Relaxed point defects in Hf2ZrNi4Si4 (Immm)

Each is one defect in a periodic cell, named by the atoms that it adds and removes. Nearby atoms may have rearranged, and its site needn't be the most stable one. Unless it was free, the lattice is the bulk crystal's, which may come from another functional.

One interstitial C atom (CHf12Ni24Si24Zr6), relaxed in PBEsol with the lattice free:
67
Lattice="-5.743 -3.1539 6.2774 -5.743 3.1539 -6.2774 0 -6.3844 -12.5933" pbc="T T T"
Ni -7.686 -5.13 -14.759
Ni -3.797 -5.13 -14.759
C -5.741 -5.137 -14.69
Hf -5.741 -3.112 -14.114
Zr -5.741 -6.315 -12.657
Zr -9.582 -6.382 -12.583
Zr -1.901 -6.382 -12.583
Zr -5.741 -0.041 -12.557
Si -7.703 -4.398 -12.535
Si -3.78 -4.398 -12.535
Hf -5.741 -3.198 -10.994
Ni -7.638 -5.106 -10.361
Ni -3.845 -5.106 -10.361
Ni -7.644 -1.286 -10.347
Ni -3.839 -1.286 -10.347
Si -5.741 -6.369 -9.886
Si -9.552 -6.338 -9.88
Si -1.93 -6.338 -9.88
Si -5.741 -0.013 -9.865
Si -7.649 -3.195 -8.999
Si -3.833 -3.195 -8.999
Ni -5.741 -8.271 -8.514
Ni -5.741 -4.453 -8.512
Ni -9.543 -4.444 -8.498
Ni -1.94 -4.444 -8.498
Ni -5.741 -1.931 -8.513
Ni -5.741 1.896 -8.481
Hf -7.648 -6.363 -7.882
Hf -3.834 -6.363 -7.882
Hf -7.65 -0.023 -7.87
Hf -3.833 -0.023 -7.87
Si -5.741 -7.591 -6.293
Si -9.541 -5.116 -6.274
Si -5.741 -5.13 -6.296
Si -1.941 -5.116 -6.274
Zr -7.653 -3.183 -6.303
Zr -3.829 -3.183 -6.303
Si -9.578 -1.242 -6.289
Si -5.741 -1.236 -6.324
Si -1.904 -1.242 -6.289
Si -5.741 1.209 -6.261
Hf -7.64 -6.346 -4.694
Hf -3.843 -6.346 -4.694
Hf -7.684 -0.035 -4.717
Hf -3.798 -0.035 -4.717
Ni -5.741 -2.055 -4.231
Ni -5.741 -8.29 -4.085
Ni -5.741 -4.485 -4.064
Ni -9.574 -1.916 -4.072
Ni -1.909 -1.916 -4.072
Ni -5.741 1.828 -3.981
Si -7.67 -3.217 -3.6
Si -3.812 -3.217 -3.6
Si -5.741 -0.436 -2.772
Si -5.741 -6.375 -2.692
Si -9.588 0.017 -2.705
Si -1.895 0.017 -2.705
Ni -7.663 -5.094 -2.212
Ni -3.82 -5.094 -2.212
Ni -7.738 -1.296 -2.223
Ni -3.745 -1.296 -2.223
Hf -5.741 -3.184 -1.601
Si -7.648 -1.939 -0.012
Si -3.835 -1.939 -0.012
Hf -5.741 -3.151 1.577
Ni -7.66 -1.234 2.182
Ni -3.822 -1.234 2.182
